Relaxed structures from a DFT study of CoSi2 (Fm-3m)

They can include metastable forms and reference structures, such as a clean host or a free molecule. Learned potentials proposed many of the starting structures, and made any amorphous part.

A crystal (CoSi2), relaxed in rev-vdW-DF2:
3
Lattice="0 2.6746 2.6746 2.6746 0 2.6746 2.6746 2.6746 0" pbc="T T T"
Co 0 0 0
Si 1.337 1.337 1.337
Si 4.012 4.012 4.012

A crystal (CoSi2), relaxed in r2SCAN+rVV10:
3
Lattice="0 2.6537 2.6537 2.6537 0 2.6537 2.6537 2.6537 0" pbc="T T T"
Co 0 0 0
Si 1.327 1.327 1.327
Si 3.981 3.981 3.981

A crystal (CoSi2), relaxed in optB88-vdW:
3
Lattice="0 2.6845 2.6845 2.6845 0 2.6845 2.6845 2.6845 0" pbc="T T T"
Co 0 0 0
Si 1.342 1.342 1.342
Si 4.027 4.027 4.027

A crystal (CoSi2), relaxed in RPBE:
3
Lattice="0 2.6954 2.6954 2.6954 0 2.6954 2.6954 2.6954 0" pbc="T T T"
Co 0 0 0
Si 1.348 1.348 1.348
Si 4.043 4.043 4.043
